Relaxed structures from a DFT study of interstitial O near the interface of amorphous Al2O3 on amorphous InGa3Zn2O8

They can include metastable forms and reference structures, such as a clean host or a free molecule. Learned potentials proposed many of the starting structures, and made any amorphous part.

A periodic cell (Al104Ga60In20O317Zn40), relaxed in HSE06:
541
Lattice="11 11 0 -11 11 0 0 0 25.3497" pbc="T T T"
O 7.911 9.397 0.105
Ga -2.634 3.92 0.221
O -3.157 9.364 0.219
Ga -2.597 14.867 0.19
O 0.248 9.905 0.258
O 0.273 20.899 0.257
In 2.551 3.99 0.429
In 2.541 14.86 0.39
O -5.398 7.177 0.706
Zn -3.472 11.313 0.71
Zn 7.478 11.272 0.671
Zn 3.601 11.603 0.666
Zn -7.428 11.722 0.67
O 6.429 6.865 0.767
O 5.449 7.954 0.93
Ga -1.443 9.082 0.914
Ga 5.537 16.229 0.944
Ga -1.421 20.082 0.88
O 3.773 5.602 1.004
Ga -5.433 16.11 1.025
Ga 3.421 18.307 0.97
O -2.071 5.484 1.139
Ga 3.389 7.465 1.057
O -2.036 16.419 1.13
O 3.679 16.441 1.109
In -0.052 6.199 1.217
O 1.475 7.731 1.176
O -5.213 14.18 1.222
O 5.783 14.168 1.198
In -0.029 17.173 1.218
O 1.499 18.708 1.166
O -2.012 2.856 1.603
Zn -0.063 2.881 1.64
O -1.993 13.796 1.58
Zn -0.045 13.862 1.645
O 0.321 0.985 1.724
O 3.272 10.01 1.721
O -7.74 10.152 1.736
O 0.348 11.964 1.737
O 2.979 13.251 1.653
O -8.034 13.362 1.675
Zn -9.576 9.685 1.875
Zn 1.386 9.774 1.889
O -2.046 10.544 2.131
O 8.936 10.502 2.134
O 6.252 11.325 2.196
O -4.734 11.367 2.201
O 0.768 4.495 2.298
O -1.163 7.799 2.311
O 0.748 15.464 2.332
O -1.169 18.78 2.281
Ga 6.017 13.072 2.614
O -7.098 7.815 2.732
Ga -4.982 13.097 2.658
Zn -2.775 17.415 2.677
O -5.036 5.509 2.783
Zn -2.729 6.396 2.768
O 3.83 7.76 2.905
O -5.144 16.527 2.876
O -3.78 7.995 3.099
Ga -0.753 11.397 3.132
Ga 10.248 11.367 3.1
Zn -2.286 14.658 3.238
Zn -2.342 3.639 3.288
Ga -5.419 7.289 3.309
O 7.228 7.935 3.318
Ga -7.183 9.892 3.446
Ga 2.812 12.991 3.441
Ga 5.549 7.303 3.506
Ga 3.787 9.783 3.472
In -3.741 10.001 3.469
In 7.239 9.966 3.473
Ga -8.217 13.027 3.453
O 0.327 9.847 3.592
O 0.334 20.819 3.564
O 0.869 6.725 3.911
O 7.246 13.423 3.943
O -6.382 13.54 3.883
O -3.724 13.482 3.935
O 4.626 13.524 3.857
Zn 4.749 15.565 3.9
O 0.909 17.72 3.873
Ga -0.349 19.061 3.931
Ga -0.347 8.094 3.951
Zn -6.305 15.583 4.009
Ga 1.187 4.811 4.067
O 2.821 11.306 4.078
O -8.175 11.364 4.127
Ga 1.245 15.809 4.07
O -2.331 16.234 4.246
O -1.047 1.794 4.276
O -2.348 5.217 4.3
O -1.018 12.85 4.282
Zn 2.764 18.141 4.272
Zn 2.696 7.117 4.444
O 5.359 9.653 4.399
O -5.613 9.756 4.372
O 1.682 2.94 4.558
O 1.758 13.937 4.566
O 3.002 5.186 4.694
O 3.078 16.212 4.652
O -2.403 10.692 4.93
O -8.075 8.921 4.996
O 8.56 10.634 4.965
O -5.901 7.221 5.134
O 2.877 8.913 5.114
Zn -9.452 10.327 5.091
Zn 1.545 10.358 5.123
Ga -2.733 12.53 5.205
Ga 8.26 12.476 5.213
O 5.051 7.167 5.306
O -1.041 8.038 5.62
Ga -5.577 13.444 5.596
Ga 5.454 13.441 5.563
O 5.872 15.248 5.617
O -0.983 19.015 5.626
O -5.128 15.246 5.681
O 0.421 4.681 5.792
O 0.507 15.681 5.813
Zn -0.354 2.875 5.856
Ga -6.42 8.855 5.95
Zn -0.31 13.887 5.877
Ga 4.53 8.82 6.047
O -4.398 12.147 6.094
O 6.59 12.117 6.105
In -3.195 15.959 6.138
In -3.225 4.956 6.21
Zn 4.779 16.862 6.4
O -2.295 2.823 6.497
In 2.344 3.871 6.511
O -2.277 13.856 6.503
In 2.427 14.85 6.512
Zn 4.766 5.791 6.578
Zn -0.313 6.346 6.552
Zn -0.269 17.332 6.573
In 9.074 9.544 6.712
In -1.92 9.6 6.695
O 0.512 10.332 6.695
O 4.027 13.427 6.746
O -7.02 13.46 6.743
O 0.559 21.298 6.692
O -6.494 10.448 6.968
O 4.507 10.414 7.038
O -3.936 9.191 7.214
O 7.064 9.15 7.281
O 1.244 7.106 7.447
Ga -4.731 10.829 7.393
Ga 6.281 10.797 7.396
O 0.963 13.458 7.448
O -1.853 16.713 7.432
O 0.906 2.464 7.45
O -1.851 5.719 7.464
O 1.301 18.065 7.482
O -4.718 6.019 7.639
O 3.424 5.109 7.739
O 3.605 16.088 7.724
O -6.799 8.056 7.771
Ga 0.801 8.791 7.776
Zn -9.516 11.6 7.76
Zn 1.499 11.576 7.805
O -4.71 16.934 7.774
Ga 0.834 19.76 7.776
O 4.17 8.031 7.884
O 8.845 11.247 8.101
O -2.166 11.272 8.085
Ga -6.593 12.961 8.449
O -0.933 8.897 8.498
Ga 4.439 12.921 8.459
In -2.948 13.223 8.5
In 8.032 13.205 8.5
O -0.905 19.842 8.473
Ga -7.157 9.795 8.647
Zn 2.758 6.689 8.702
Ga 3.837 9.779 8.736
O -4.896 12.218 8.679
O 6.117 12.157 8.703
Zn 2.864 17.706 8.686
In -4.836 7.834 8.756
In 6.144 7.81 8.836
O -8.979 9.542 8.896
O 1.987 9.582 8.888
O 3.153 11.748 8.934
O -7.865 11.753 8.88
Ga 5.437 15.841 8.934
O -3.89 3.992 9.03
Ga -5.415 15.816 9.15
Ga 0.354 2.737 9.227
Zn -2.231 5.12 9.235
Ga 0.396 13.737 9.223
Zn -2.166 16.126 9.224
O -3.794 14.962 9.283
O -1.364 3.22 9.55
O -1.319 14.215 9.514
O -5.517 9.743 9.577
O 0.246 0.878 9.719
O 5.465 9.697 9.678
O 0.251 11.875 9.709
O -6.519 14.334 9.661
O 4.493 14.307 9.654
Ga -1.405 10.927 9.777
Ga 9.586 10.948 9.806
O 1.627 14.959 9.842
O 1.576 3.953 9.875
Ga -1.529 7.923 9.935
Ga -1.51 18.925 9.937
O -6.145 6.305 9.956
O -3.25 7.34 9.975
O -3.225 18.327 10.011
O 4.903 6.28 10.059
O -0.913 17.25 10.338
O -0.975 6.241 10.374
Zn -9.074 11.055 10.36
Zn 1.911 11.077 10.406
Zn -4.71 11.271 10.549
O 2.044 6.917 10.626
Zn 6.299 11.243 10.581
O -2.777 12.013 10.562
O 8.213 12.02 10.58
O 2.123 17.932 10.635
Ga 3.065 3.373 10.844
Ga 3.093 14.352 10.838
O -1.216 9.483 11.005
O -1.202 20.484 11.003
In 0.682 5.397 11.214
In 0.754 16.426 11.168
O -8.002 9.805 11.321
O 2.966 9.793 11.332
O -8.548 12.756 11.512
O 2.446 12.772 11.555
In -1.841 2.598 11.701
Zn -3.166 6.313 11.741
In -1.86 13.603 11.659
Ga 4.468 6.358 11.844
Zn -3.144 17.32 11.772
Ga 4.44 17.373 11.758
Ga 2.191 8.266 11.9
Ga 2.211 19.297 11.909
O -0.028 14.564 11.985
O 3.567 15.674 12.047
O -0.026 3.547 12.093
O -2.814 4.451 12.142
O 3.569 4.664 12.072
O -5.661 12.031 12.07
O 5.328 12.013 12.086
O -2.763 15.469 12.185
O -4.924 6.918 12.413
O 6.104 6.896 12.484
Zn 3.701 11.12 12.546
Zn -7.312 11.166 12.517
O -0.697 1.051 12.825
Ga 1.077 1.535 12.794
O -0.678 12.118 12.848
Ga -1.143 9.099 12.855
Ga 1.108 12.554 12.862
Ga -1.126 20.117 12.865
O 3.498 7.48 12.996
O -2.496 7.841 12.967
O 0.633 8.331 13.002
O 3.504 18.47 12.982
O -2.475 18.853 12.987
O 0.645 19.331 13.004
O 0.661 5.654 13.307
O 0.63 16.655 13.285
Ga 6.204 12.848 13.429
Ga -4.792 12.858 13.422
Ga -4.25 8.245 13.546
O -9.012 11.054 13.502
O 2.007 11.074 13.544
Ga 6.773 8.243 13.589
O -2.95 13.114 13.625
O 8.046 13.099 13.624
O -4.988 14.667 13.695
O 6.01 14.657 13.697
Al 0.062 15.065 13.698
Al -3.162 4.09 13.835
O -4.415 10.04 13.791
O 6.584 10.034 13.812
Zn -6.865 15.12 13.796
Zn 4.143 15.149 13.778
Al 0.165 4.065 13.867
Al -3.161 15.089 13.859
O 1.395 2.791 14.033
O 1.302 13.879 14.085
Al 0.725 7.071 14.288
Al 0.724 18.061 14.284
O -1.278 10.033 14.434
O 9.736 10.024 14.461
O -1.46 4.022 14.601
Ga 9.459 11.94 14.592
Ga -1.534 11.955 14.591
O -1.436 15.042 14.621
O -3.481 5.609 14.797
Al -7.231 7.499 14.821
O -3.479 16.601 14.828
Al 3.766 7.516 14.856
O 4.226 5.715 15.026
O 4.239 16.713 15.025
O -5.2 7.618 15.098
O 5.805 7.617 15.133
O -7.585 9.302 15.085
O 3.428 9.317 15.116
Al -8.948 10.475 15.137
O -5.454 12.364 15.131
O 5.536 12.355 15.132
Al 2.065 10.485 15.184
O 2.115 6.821 15.282
O -0.646 7.292 15.336
Al -4.488 10.846 15.325
Al 6.498 10.84 15.347
O 2.121 17.789 15.264
O -0.636 18.282 15.345
O 3.336 3.435 15.523
O 3.332 14.442 15.506
Al -5.092 5.795 15.633
Al -2.205 6.498 15.736
Al -5.102 16.802 15.65
Al 1.522 2.517 15.809
O 0.861 4.305 15.841
Al -2.196 17.496 15.755
O -0.415 1.917 15.871
Al 2.559 5.138 15.852
Al -1.02 9.006 15.938
O -2.901 11.386 15.918
O 8.089 11.384 15.924
O -0.431 12.918 15.899
Al 1.48 13.534 15.857
Al 2.594 16.136 15.892
O 0.707 9.67 16.034
O -8.658 11.957 16.039
O 2.329 11.991 16.044
Al -0.997 19.995 15.965
O 0.74 20.647 16.031
O -2.697 8.223 16.089
O 0.9 15.295 16.134
O -2.683 19.217 16.117
Al -6.16 13.705 16.181
Al 4.833 13.704 16.169
Al -1.141 3.563 16.38
Al -1.119 14.579 16.41
O -5.208 9.809 16.526
O 5.789 9.797 16.548
O -5.139 15.136 16.503
O 5.871 15.13 16.485
Al -4.364 8.216 16.741
Al -6.873 9.363 16.722
Al 6.654 8.221 16.776
Al 4.124 9.361 16.78
O -1.943 5.187 16.935
O -2.827 2.873 16.972
O 4.085 7.642 17.009
O -6.876 7.656 17.008
O -2.837 13.89 16.96
O -1.941 16.192 16.957
O -4.243 6.377 17.178
O -4.247 17.375 17.203
Al -3.61 4.421 17.364
Al -3.613 15.439 17.378
Al -2.941 12.23 17.481
Al 8.045 12.208 17.498
O 2.644 5.301 17.596
O -8.018 10.203 17.636
O 2.926 10.22 17.61
O 2.729 16.324 17.63
O -6.602 12.949 17.67
O 4.41 12.947 17.66
O 1.649 2.585 17.753
Al 1.187 9.638 17.767
O 1.635 13.54 17.814
Al 1.236 20.624 17.759
Al -8.222 12.029 17.902
Al 2.776 12.046 17.914
Al 2.912 6.973 18.13
O -0.734 9.128 18.101
O -0.702 20.126 18.084
O -0.562 3.493 18.186
O 1.473 7.975 18.233
O -0.601 14.471 18.223
Al 1.27 15.359 18.226
Al 2.973 17.992 18.161
O 1.507 18.966 18.241
Al 1.285 4.343 18.349
O -4.369 11.636 18.334
O 6.64 11.605 18.368
O 9.495 11.843 18.443
Al 0.042 1.822 18.506
O -4.061 8.539 18.466
O 6.935 8.522 18.507
O -1.547 11.834 18.49
O 0.225 5.745 18.604
O -9.985 11.227 18.553
O 0.966 11.203 18.607
Al 0.022 12.816 18.561
O 0.218 16.748 18.577
Al -1.436 5.073 18.944
Al -3.656 6.836 18.932
Al -0.164 7.452 18.954
Al -1.426 16.068 18.96
Al -3.649 17.828 18.965
Al -0.143 18.444 18.959
O -3.392 4.784 19.083
O -1.911 6.873 19.074
O -3.402 15.793 19.105
O -1.902 17.873 19.106
Al 5.252 12.533 19.199
Al -5.779 12.563 19.217
Al -1.447 10.265 19.339
Al 9.603 10.29 19.311
Al -4.523 10.073 19.372
Al 6.47 9.988 19.521
O -6.166 9.362 19.649
O 4.731 9.373 19.557
O 3.542 6.791 19.747
O -7.517 11.936 19.671
O 3.487 11.953 19.653
O 3.58 17.816 19.787
O 1.969 15.268 20.03
O 2 4.254 20.07
O -4.933 6.437 20.098
O 6.042 6.446 20.116
O -4.984 13.932 20.148
O 6.082 13.892 20.133
O 0.599 1.916 20.218
O -2.945 10.09 20.218
O 8.127 10.194 20.203
O 0.563 12.892 20.272
Al -9.867 11.172 20.443
Al 4.963 7.855 20.544
Al 1.067 11.147 20.487
Al -4.766 15.712 20.544
Al 6.249 15.688 20.52
Al -5.985 7.837 20.638
O -8.781 9.744 20.577
O 2.195 9.745 20.613
Al 3.865 10.498 20.646
O 5.777 11.447 20.64
O -5.194 11.476 20.619
O -1.123 4.716 20.669
O 0.27 7.509 20.674
Al -7.11 10.469 20.68
O -1.114 15.694 20.679
O 0.3 18.488 20.675
O -0.405 21.336 20.732
Al 3.033 5.514 20.829
O -0.477 10.319 20.776
Al 3.048 16.486 20.792
Al 1.407 3.041 21.241
Al 1.425 14.049 21.204
O 6.385 8.764 21.299
O 4.469 15.576 21.373
O 4.463 4.665 21.465
Al 0.124 5.841 21.524
Al 1.811 8.154 21.531
Al -4.353 12.827 21.482
Al 6.697 12.794 21.47
Al 0.183 16.8 21.518
Al 1.841 19.15 21.516
O -4.649 8.586 21.613
Al 7.762 9.633 21.843
O 1.879 6.262 21.922
O 3.712 8.148 21.865
O -7.302 8.229 21.88
Al -3.303 9.582 21.882
O 1.931 17.257 21.911
O -3.729 4.876 22.036
O -2.678 13.351 21.961
O 8.36 13.378 21.963
O -3.731 15.887 22.045
Al -2.036 4.227 22.14
Al -2.042 15.221 22.133
O -9.871 11.429 22.241
O 2.776 13.432 22.232
O 1.08 11.389 22.284
O -8.218 13.469 22.26
O 0.501 3.986 22.385
O 0.564 14.998 22.377
O -6.982 10.949 22.483
O 3.979 10.935 22.462
Al -0.244 21.205 22.549
Al -0.297 10.171 22.587
Al 4.231 14.354 22.634
O -1.823 9.058 22.715
Al -6.782 14.402 22.681
O -1.765 20.089 22.659
O -1.138 6.034 22.763
O -3.811 11.107 22.845
O 7.238 11.154 22.791
O 5.706 13.39 22.835
O -5.3 13.457 22.847
O -1.067 17.014 22.763
O 0.89 8.82 23.029
Al -8.415 11.838 23.036
Al 2.553 11.817 23.033
O 0.922 19.843 23.018
Al -4.354 5.768 23.439
O -5.919 6.401 23.42
Al 5.483 10.893 23.436
Al -2.475 12.365 23.446
Al -1.683 7.475 23.538
Al -6.708 7.921 23.476
Al 4.277 7.985 23.497
Al -5.534 10.817 23.532
Al 8.563 12.407 23.458
Al -4.319 16.769 23.481
Al -1.601 18.493 23.465
O 5.171 6.531 23.661
O 10.059 11.502 23.84
O -3.29 18.169 23.838
O -1.671 3.763 23.94
O 5.551 9.2 23.93
O -0.982 11.478 23.862
O -1.648 14.742 23.905
O -3.349 7.108 24.035
Al 0.114 14.973 24.038
Al 0.098 3.966 24.061
O -5.546 9.155 24.146
O -6.882 14.503 24.439
O 4.121 14.459 24.395
O 2.959 19.018 24.629
O 2.956 8.13 24.651
O 2.153 11.543 24.692
O -8.848 11.562 24.683
O -4.311 4.577 24.825
Al 1.116 8.416 24.777
Al -5.213 13.607 24.754
Al 5.769 13.581 24.768
O -4.278 15.51 24.802
Al 1.13 19.394 24.762
Al 6.704 8.235 24.896
O 5.193 11.838 24.902
O -5.823 11.881 24.91
O -3.409 12.906 24.861
O 7.588 12.91 24.861
O 0.972 5.167 24.996
O -0.673 7.71 24.979
O 0.989 16.134 25.011
O -0.644 18.701 24.951
O 0.563 2.6 25.065
Al -4.36 8.188 25.053
O 0.569 13.588 25.051
Al 0.441 0.76 25.203
Al 0.434 11.752 25.197
